Relaxed structures: R-3m Bi2Se3(0001) on P63/mmc MoS2(0001)

4 cells of Bi2Se3(0001) on 7 of MoS2(0001), with [11-20] along [5-4-10]; the film is strained by +1.3% and +1.3% in the plane and −1.1% along its normal. The learned potential PET-MAD placed the film on the substrate, for up to three pairs of terminations. DFT then relaxed up to 6 Å on each side of the interface, with the rest of the substrate held and the rest of the film rigid, and the same atoms of each slab alone.

The strained slab of R-3m Bi2Se3(0001) alone (24 Bi and 36 Se atoms), relaxed in r2SCAN+rVV10:
60
Lattice="-1.5874 8.2483 0 -6.3495 -5.4989 0 0 0 40.32" pbc="T T F"
Se -3.85 0.49 7.128
Se -0.675 3.239 7.128
Se -4.644 4.614 7.128
Se -1.469 7.363 7.128
Bi -5.439 -4.093 8.639
Bi -2.264 -1.343 8.639
Bi -6.232 0.031 8.639
Bi -3.058 2.781 8.639
Se -4.642 -1.804 10.558
Se -1.468 0.945 10.558
Se -5.436 2.32 10.558
Se -2.261 5.069 10.558
Bi -3.852 0.486 12.454
Bi -0.677 3.236 12.454
Bi -4.646 4.611 12.454
Bi -1.471 7.36 12.454
Se -5.438 -4.098 13.986
Se -2.264 -1.348 13.986
Se -6.232 0.027 13.986
Se -3.057 2.776 13.986
Se -4.642 -1.8 16.713
Se -1.468 0.949 16.713
Se -5.436 2.324 16.713
Se -2.261 5.073 16.713
Bi -3.849 0.492 18.245
Bi -0.674 3.241 18.245
Bi -4.642 4.616 18.245
Bi -1.468 7.365 18.245
Se -5.436 -4.094 20.159
Se -2.262 -1.344 20.159
Se -6.23 0.03 20.159
Se -3.055 2.78 20.159
Bi -4.646 -1.805 22.077
Bi -1.471 0.945 22.077
Bi -5.439 2.319 22.077
Bi -2.264 5.069 22.077
Se -3.851 0.485 23.609
Se -0.676 3.234 23.609
Se -4.645 4.609 23.609
Se -1.47 7.358 23.609
Se -5.436 -4.091 26.335
Se -2.261 -1.342 26.335
Se -6.23 0.033 26.335
Se -3.055 2.782 26.335
Bi -4.642 -1.8 27.868
Bi -1.468 0.95 27.868
Bi -5.436 2.325 27.868
Bi -2.261 5.074 27.868
Se -3.844 0.491 29.763
Se -0.669 3.241 29.763
Se -4.638 4.615 29.763
Se -1.463 7.365 29.763
Bi -5.434 -4.092 31.681
Bi -2.259 -1.343 31.681
Bi -6.228 0.032 31.681
Bi -3.053 2.781 31.681
Se -4.637 -1.801 33.192
Se -1.462 0.948 33.192
Se -5.431 2.323 33.192
Se -2.256 5.072 33.192
